Relaxed structures: amorphous Si56La25Al11Ca8 oxide

A learned potential made each cell by melting and quenching, and DFT then relaxed it at 0 K.

A cell of the glass, with its volume free (Al4Ca3La10O66Si21), relaxed in r2SCAN+rVV10:
104
Lattice="11.4245 0 0 0 11.4245 0 0 0 11.4245" pbc="T T T"
O 3.415 3.657 0.091
O 1.387 9.969 0.07
La 11.056 11.319 0.092
La 7.663 2.032 0.327
O 9.287 6.74 0.405
O 0.48 7.527 0.567
O 3.617 6.234 0.849
Si 8.451 9.685 1.023
O 8.744 11.255 0.989
Si 4.512 0.517 1.101
O 7.823 4.333 1.079
Si 10.453 7.426 1.297
O 5.752 1.503 1.47
O 9.891 9.001 1.46
O 5.02 10.416 1.49
La 1.786 2.789 1.919
O 7.267 9.023 1.933
O 11.223 0.84 2.23
O 3.388 0.927 2.256
Si 3.449 6.088 2.434
Si 5.966 9.735 2.589
O 8.761 2.156 2.715
O 10.53 6.698 2.731
O 11.07 3.378 2.936
O 2.38 4.945 2.862
O 2.751 7.509 2.964
Si 10.336 1.922 3.085
La 8.723 4.605 3.15
O 4.858 5.949 3.184
O 5.068 8.747 3.498
O 6.618 10.848 3.606
Ca 6.226 1.808 3.772
O 6.492 3.951 3.784
O 2.766 10.057 3.832
Al 3.167 0.368 3.928
Si 3.499 8.622 3.909
La 0.164 10.491 4.091
O 9.147 10.088 4.208
Si 5.931 5.38 4.277
O 1.705 1.168 4.352
La 0.84 6.15 4.372
O 7.246 6.332 4.38
O 10.412 1.292 4.607
Si 7.799 10.753 4.752
O 4.435 0.86 4.987
O 10.092 5.649 5.082
La 9.053 7.799 5.147
O 0.124 8.201 5.085
O 7.782 0.83 5.337
O 3.327 7.939 5.37
O 8.991 3.43 5.601
O 5.064 5.173 5.654
Al 9.195 1.721 5.781
O 0.298 3.769 5.887
O 7.348 9.722 5.945
Si 10.238 4.361 6.069
O 0.373 10.852 6.229
La 1.157 1.586 6.578
Al 4.596 1.117 6.728
O 5.331 2.718 6.812
Si 3.731 8.35 6.915
Si 5.076 4.285 7.005
O 5.32 8.618 6.956
Si 6.299 9.863 7.204
O 9.965 1.442 7.311
O 9.635 8.128 7.269
O 5.648 11.293 7.327
O 2.858 9.582 7.4
La 0.409 8.987 7.531
O 10.051 4.905 7.586
O 3.585 4.403 7.75
O 1.222 5.752 7.7
O 3.529 6.988 7.746
O 3.21 1.191 7.837
O 6.179 4.943 8.002
Si 2.755 5.717 8.305
Si 11.329 5.201 8.56
O 7.091 9.527 8.596
Si 10.185 0.727 8.719
O 0.266 0.171 8.922
O 9.09 11.027 9.116
O 0.342 3.717 9.154
La 8.967 7.607 9.337
O 1.78 8.396 9.517
Ca 2.734 10.646 9.483
Si 6.432 4.697 9.599
O 10.848 6.294 9.584
Ca 4.274 2.284 9.728
Si 7.641 10.559 9.759
O 9.961 1.841 9.944
O 7.843 5.453 9.92
O 2.653 5.6 9.901
O 6.406 3.142 9.986
O 10.768 9.042 10.126
O 6.768 0.313 10.289
Si 11.062 3.011 10.446
O 5.195 5.416 10.385
Si 0.8 8.598 10.765
O 8.011 9.362 10.88
O 3.85 0.557 11.065
Si 3.731 5.168 11.057
O 0.686 2.191 11.341
O 10.142 4.013 11.264
Al 8.817 5.132 11.354

A cell of the glass, with its volume free (Al4Ca3La8O61Si20), relaxed in r2SCAN+rVV10:
96
Lattice="11.1619 0 0 0 11.1619 0 0 0 11.1619" pbc="T T T"
O 2.862 7.104 0.082
O 5.216 2.346 0.348
Si 0.469 3.62 0.827
Al 2.825 5.539 0.865
O 10.804 7.562 0.875
O 6.776 0.312 1.015
O 5.853 5.065 0.964
O 8.465 5.178 1.136
Si 7.087 6.043 1.09
O 1.625 2.581 1.248
O 1.005 5.238 1.185
Si 5.744 1.481 1.569
O 10.293 3.407 1.724
La 2.508 8.956 1.947
Si 0.186 6.563 1.987
O 4.541 0.599 2.2
Si 9.289 4.507 2.352
O 3.354 5.833 2.457
O 7.062 6.875 2.491
O 6.486 2.368 2.695
Ca 6.124 10.021 2.824
O 10.28 5.707 2.896
O 1.123 7.366 3.007
O 1.732 10.903 2.977
La 2.933 1.994 3.088
O 4.323 8.764 3.305
O 8.466 8.929 3.363
O 8.39 3.924 3.544
Si 7.709 7.482 3.818
O 10.326 10.871 3.778
Si 7.355 2.753 4.028
Si 3.333 5.431 4.007
O 4.281 4.081 4.066
Si 0.699 0.166 4.157
O 0.958 1.742 4.383
Si 9.406 9.731 4.47
O 8.132 1.497 4.626
O 1.944 4.906 4.64
O 6.395 7.954 4.693
Si 4.73 8.11 4.727
O 5.831 10.941 4.679
O 8.665 6.707 4.796
O 4.073 6.61 4.877
O 6.363 3.271 5.217
O 10.469 8.779 5.265
La 0.065 6.312 5.425
Al 7.239 0.275 5.493
O 3.886 2.016 5.486
Si 4.772 3.395 5.498
O 1.162 10.586 5.556
O 8.404 10.132 5.661
O 4.436 8.843 6.109
Si 0.478 9.326 6.349
La 1.583 2.991 6.437
Ca 4.394 11.075 6.492
O 1.364 8.051 6.559
O 4.305 4.287 6.764
O 0.226 4.581 7.038
La 8.094 7.682 6.964
O 6.605 0.623 7.092
O 9.974 6.772 7.266
O 6.693 5.685 7.4
Ca 4.813 7.159 7.541
O 10.816 10.016 7.635
O 0.517 1.427 7.82
O 9.041 0.895 8.031
O 7.323 2.977 7.965
Si 7.493 1.395 8.195
Si 10.561 0.393 8.3
O 2.759 3.012 8.527
Al 3.856 4.335 8.509
Si 7.002 4.518 8.474
O 3.273 5.998 8.737
O 6.476 8.244 8.704
O 3.401 11.16 8.695
La 10.436 5.358 8.984
O 3.496 8.503 9.146
O 5.507 4.271 9.303
O 8.207 4.912 9.436
O 1.007 7.276 9.421
O 8.964 7.824 9.447
O 6.933 0.901 9.64
Si 2.596 7.194 9.617
Si 3.607 10.024 9.804
O 10.874 0.131 9.875
La 1.838 1.585 9.969
Si 7.468 8.17 9.958
La 10.797 8.971 10.211
O 0.253 3.531 10.412
O 5.089 10.225 10.54
O 7.668 9.673 10.623
Si 6.582 10.874 10.654
O 2.435 10.109 10.949
Al 5.106 3.992 11.032
O 3.409 4.334 10.961
O 6.988 7.191 11.135

A cell of the glass, with its volume free (Al4Ca3La10O66Si21), relaxed in r2SCAN+rVV10:
104
Lattice="11.2622 0 0 0 11.2622 0 0 0 11.2622" pbc="T T T"
O 10.911 7.996 0.04
O 2.942 4.084 0.095
Si 4.307 3.171 0.176
O 8.527 7.092 0.412
La 6.189 10.733 0.746
O 4.018 7.79 0.813
La 9.48 1.327 1.182
O 9.634 4.284 1.217
Si 2.953 8.99 1.239
La 7.145 4.357 1.259
Al 9.925 7.652 1.441
O 3.846 10.265 1.517
O 5.509 5.871 1.557
O 6.448 8.519 1.734
O 4.664 3.151 1.785
Si 5.263 7.415 1.844
O 8.022 11.133 1.93
O 10.941 6.292 2.114
O 1.993 8.47 2.429
La 2.594 5.786 2.461
O 5.513 0.758 2.592
Si 9.826 5.194 2.593
O 9.762 8.653 2.835
O 8.033 2.676 2.912
O 8.426 5.972 2.898
Si 4.602 2.019 2.987
O 1.77 4.11 3.325
O 3.145 1.545 3.441
O 4.676 7.496 3.365
Ca 3.818 10.591 3.675
O 10.201 1.575 3.811
O 10.12 4.132 3.78
La 7.711 8.186 3.82
Si 9.187 2.824 4.045
Ca 7.315 0.547 4.086
O 5.451 2.646 4.257
La 0.44 8.454 4.327
La 1.122 2.425 4.554
O 5.901 10.104 4.609
O 2.648 6.736 4.744
O 4.886 5.123 4.836
O 1.819 10.421 4.953
O 10.876 6.366 5.073
Al 4.514 6.819 5.055
O 8.5 10.077 5.235
Si 5.018 3.671 5.431
O 8.432 2.806 5.507
O 5.965 7.728 5.638
Si 5.517 9.262 5.918
O 3.862 9.195 5.964
O 3.666 3.097 6.149
O 10.97 3.694 6.17
Si 11.128 5.299 6.244
O 3.736 0.399 6.265
Si 2.706 10.353 6.287
Si 2.311 6.651 6.355
O 10.814 9.675 6.503
O 6.933 1.023 6.558
O 6.131 3.553 6.64
O 1.384 7.952 6.581
Si 9.218 9.609 6.571
Si 7.428 2.55 6.746
O 8.805 8.024 6.718
O 1.452 5.355 6.763
O 3.846 6.708 6.92
O 1.643 1.759 6.954
Si 3.23 1.768 6.998
O 7.521 5.794 7.307
O 5.938 9.734 7.412
O 10.21 5.801 7.561
Si 8.802 6.655 7.602
Al 0.649 9.024 7.844
O 2.113 10.095 7.765
Al 6.867 11.137 7.867
O 8.594 10.475 7.955
Ca 0.28 2.923 8.206
O 7.973 2.704 8.261
O 3.903 1.774 8.477
La 5.858 5.248 8.759
La 3.867 8.429 8.985
O 10.68 9.451 9.048
O 1.34 7.803 9.087
O 8.896 7.119 9.181
O 6.205 0.624 9.306
O 1.159 4.533 9.51
O 3.62 5.942 9.516
Si 9.382 10.217 9.521
Si 4.593 0.784 9.582
Si 8.39 3.068 9.817
O 10.014 3.106 9.843
O 4.166 10.517 9.799
O 6.336 7.411 9.895
O 7.966 4.642 10.069
Si 2.4 5.219 10.253
Si 7.863 7.732 10.315
O 8.157 9.362 10.281
O 9.62 0.263 10.359
La 10.322 5.386 10.435
O 5.472 3.881 10.628
Si 1.1 7.888 10.675
O 4.272 1.589 10.993
O 7.793 2.268 11.099
O 2.099 9.089 11.106
O 1.645 6.38 11.231

A cell of the glass, with its volume free (Al4Ca3La8O61Si20), relaxed in r2SCAN+rVV10:
96
Lattice="11.0169 0 0 0 11.0169 0 0 0 11.0169" pbc="T T T"
O 7.944 2.939 0.081
O 8.892 5.314 0.108
O 10.907 10.09 0.087
O 2.483 3.659 0.287
O 5.076 10.114 0.307
O 2.472 9.616 0.475
O 10.561 3.235 0.677
O 2.239 6.249 0.786
La 6.387 1.148 0.995
O 10.781 6.966 1.048
Si 3.727 10.458 1.13
O 3.688 1.038 1.211
O 5.973 6.889 1.154
Al 3.07 2.647 1.597
Ca 9.35 9.496 1.692
O 8.766 0.891 1.806
Si 1.022 6.378 1.912
Ca 3.776 7.567 2.076
Si 0.281 3.331 2.171
O 1.494 2.329 2.322
O 0.672 4.881 2.406
O 8.333 7.26 2.44
Si 6.716 7.368 2.527
O 4.23 3.451 2.61
O 3.794 9.794 2.625
O 6.272 8.888 2.766
O 1.712 7.383 2.936
Si 9.473 1.287 3.191
O 10.091 2.843 3.19
O 10.343 8.453 3.517
O 10.466 0.126 3.626
O 6.073 0.525 3.574
O 6.204 6.306 3.715
Si 9.303 7.28 3.824
Al 5.255 9.907 3.871
O 9.769 5.793 4.122
La 1.343 9.557 4.132
Al 4.534 3.482 4.304
O 8.368 1.557 4.413
O 6.274 3.023 4.546
O 4.219 7.839 4.515
Si 6.746 1.458 4.725
Si 5.074 6.529 4.89
O 8.223 7.716 4.944
O 3.924 10.696 4.981
La 8.533 4.235 5.126
O 4.307 5.098 5.088
O 1.488 0.675 5.21
O 3.626 2.375 5.299
O 6.314 9.429 5.367
Si 3.016 0.925 5.63
Si 7.813 8.965 5.902
O 8.897 10.082 6.02
Ca 10.282 0.686 6.057
O 6.563 1.062 6.288
O 5.649 6.733 6.447
O 1.854 9.169 6.456
O 9.573 2.792 6.597
La 4.474 9.422 6.858
O 7.923 5.411 6.954
O 3.138 0.585 7.252
O 7.658 8.129 7.344
Si 7.039 6.628 7.432
O 0.929 6.962 7.438
O 0.04 4.659 7.506
Si 6.91 0.622 7.84
Si 10.479 3.191 7.841
La 3.899 5.338 7.768
Si 1.828 8.266 7.772
O 0.601 2.047 8
O 3.348 7.696 8.038
O 6.27 10.17 8.137
O 8.454 0.794 8.259
Al 2.221 1.476 8.477
O 5.614 4.048 8.491
Si 0.445 5.859 8.484
O 3.412 2.753 8.748
O 5.91 1.47 8.821
O 6.416 6.595 8.937
Si 4.981 2.721 9.195
O 1.296 8.947 9.153
O 9.735 3.375 9.307
O 1.71 5.289 9.345
O 10.364 6.469 9.459
O 1.707 0.454 9.786
La 6.667 8.846 10.072
La 9.578 0.813 10.234
O 4.076 5.551 10.158
Si 1.333 10.023 10.381
La 6.289 4.994 10.714
Si 2.638 5.105 10.708
O 5.197 2.888 10.802
Si 9.293 3.758 10.839
Si 9.681 6.765 10.896
O 8.688 7.99 10.862
O 7.768 10.668 10.862

A cell of the glass, with its volume free (Al4Ca3La10O64Si20), relaxed in r2SCAN+rVV10:
101
Lattice="11.3607 0 0 0 11.3607 0 0 0 11.3607" pbc="T T T"
O 5.084 0.41 0.121
O 11.331 6.187 0.091
O 0.97 10.835 0.154
O 3.797 2.727 0.277
O 10.239 8.618 0.327
O 3.412 9.843 0.255
O 7.284 4.829 0.427
O 4.632 6.08 0.75
O 1.331 3.468 0.812
O 6.771 7.618 0.905
Al 11.218 2.505 0.97
Si 10.466 7.182 0.996
O 9.036 6.396 1.177
Si 4.33 10.843 1.24
O 9.952 11.101 1.247
Si 7.414 6.208 1.307
Al 7.111 9.256 1.363
O 9.781 3.264 1.528
Si 0.302 11.072 1.604
O 5.534 9.9 1.842
O 0.576 1.25 1.935
O 3.727 0.349 2.431
O 7.657 0.799 2.431
La 7.732 3.206 2.497
O 2.324 6.817 2.472
O 11.071 7.135 2.537
Si 8.857 11.133 2.55
O 8.289 9.611 2.646
O 0.631 9.99 2.686
O 6.949 5.763 2.79
Ca 2.332 2.454 2.953
O 4.086 4.074 3.135
Si 1.015 6.212 3.095
La 4.459 6.444 3.051
O 0.83 4.624 3.172
Ca 5.755 0.134 3.703
O 9.805 0.066 3.825
O 5.931 2.366 4.132
O 8.838 4.177 4.165
La 10.908 8.961 4.364
O 0.425 1.819 4.529
Si 4.825 3.505 4.46
O 0.816 6.659 4.735
Si 10.636 0.841 5.044
La 11.032 4.013 5.061
La 7.638 5.804 5.089
O 3.584 2.678 5.239
O 3.416 7.024 5.208
O 6.257 7.738 5.214
O 5.43 4.802 5.262
O 9.392 7.49 5.527
O 5.875 10.424 5.739
O 9.564 1.842 5.789
Si 1.948 7.328 5.777
O 1.411 8.86 5.864
O 10.985 10.916 5.939
Si 6.28 8.943 6.313
O 1.399 3.777 6.499
Si 2.804 3.073 6.675
O 7.215 2.284 7.048
O 9.157 4.081 6.971
O 7.816 9.007 7.015
Si 8.776 2.433 7.091
Si 9.029 7.921 7.059
La 5.379 1.021 7.253
O 2.691 1.521 7.32
La 4.42 6.143 7.252
O 1.974 6.717 7.28
O 3.877 3.912 7.513
O 8.355 6.484 7.647
O 5.363 8.401 7.575
La 0.573 9.984 7.833
O 10.307 8.356 7.918
Si 9.073 5.128 8.247
O 9.481 1.851 8.414
O 0.605 0.974 8.612
O 5.954 10.956 8.73
Si 2.336 1.327 8.934
O 10.489 5.355 8.92
O 4.062 1.572 9.327
O 8.095 4.449 9.324
Si 10.553 1.177 9.425
O 2.508 11.058 9.406
La 1.144 6.548 9.46
O 5.376 5.256 9.662
O 3.758 7.199 9.681
O 10.101 10.99 9.748
O 1.9 2.658 9.778
La 5.647 9.212 9.756
O 1.439 8.827 9.895
Al 6.641 4.239 10.251
O 6.224 2.59 10.528
O 2.815 4.975 10.519
Si 4.205 5.944 10.601
Si 4.838 1.82 10.725
O 10.661 2.137 10.702
Si 2.095 10.066 10.661
Ca 9.733 4.565 11.048
Si 2.464 3.469 11.052
Al 9.462 10.068 11.094
O 7.734 9.885 11.207

A cell of the glass, with its volume free (Al4Ca3La8O61Si20), relaxed in r2SCAN+rVV10:
96
Lattice="10.8946 0 0 0 10.8946 0 0 0 10.8946" pbc="T T T"
O 6.553 9.329 0.08
Si 5.658 3.071 0.298
O 6.584 4.364 0.546
O 2.321 8.015 0.529
O 6.253 1.619 0.642
Si 9.666 5.569 0.669
Si 3.068 4.509 0.954
La 0.242 9.053 1.042
La 7.842 0 1.238
O 4.278 3.394 1.158
O 0.173 5.289 1.502
O 10.105 0.199 1.687
O 3.421 5.872 1.726
O 2.043 3.636 1.9
O 8.654 5.655 1.928
Si 2.854 7.389 1.929
Al 6.942 5.273 2.042
O 6.228 6.848 1.997
O 10.537 2.749 2.295
Si 0.571 4.055 2.471
O 1.544 0.802 2.629
O 4.065 8.257 2.649
Si 10.876 1.199 2.655
La 3.527 1.773 2.866
O 4.952 0.178 2.956
O 1.645 7.493 2.986
Si 5.632 7.903 2.994
O 6.607 9.21 3.183
O 6.332 4.321 3.389
O 7.579 0.659 3.503
O 10.525 9.139 3.507
Si 6.266 10.712 3.814
O 0.686 4.505 3.993
Ca 10.437 6.856 3.952
O 10.323 0.916 4.177
O 5.515 7.375 4.539
Si 10.481 10.245 4.665
O 5.12 2.459 4.786
Si 5.846 3.97 4.872
Ca 2.67 8.381 4.908
O 7.936 6.273 5.081
O 3.31 0.72 5.345
O 4.531 4.873 5.33
O 5.838 0.016 5.401
O 1.091 10.425 5.526
Si 6.731 7.176 5.624
Al 0.356 3.927 5.653
Si 4.822 1.217 5.832
O 10.237 5.667 5.849
O 9.43 10.04 5.824
O 1.342 2.387 5.884
O 9.586 3.394 5.874
O 0.839 7.625 5.894
O 6.989 3.913 6.03
Si 1.847 0.879 6.109
O 7.132 8.641 6.126
Al 8.594 4.917 6.185
La 8.64 1.393 6.42
Si 4.39 5.877 6.617
O 3.423 7.148 6.619
O 1.431 4.951 6.819
Si 0.485 6.322 6.798
O 5.954 6.4 6.859
O 4.83 1.633 7.344
Ca 10.786 9.179 7.462
Si 7.454 9.184 7.62
O 2.102 0.762 7.721
O 7.432 10.791 7.771
O 8.547 5.603 7.852
O 4.103 5.039 7.979
O 10.205 0.455 8.096
O 8.784 8.439 8.147
O 0.069 6.85 8.273
La 2.421 3.326 8.414
O 8.261 2.932 8.53
O 6.138 8.805 8.543
O 1.911 9.196 8.656
La 6.592 4.832 8.814
O 0.168 3.25 8.867
Al 9.146 6.898 8.984
Si 2.191 10.709 9.109
La 2.907 7.089 9.216
La 5.713 0.552 9.268
Si 9.573 3.113 9.482
O 5.2 2.987 9.649
Si 10.254 0.393 9.697
O 3.571 0.161 9.807
O 7.47 6.901 9.858
Si 6.294 8.029 10.027
O 0.983 0.297 10.132
O 4.916 7.188 10.134
O 2.609 4.741 10.344
O 9.54 1.7 10.39
O 9.628 9.944 10.364
O 9.294 4.385 10.512
O 9.934 6.94 10.724
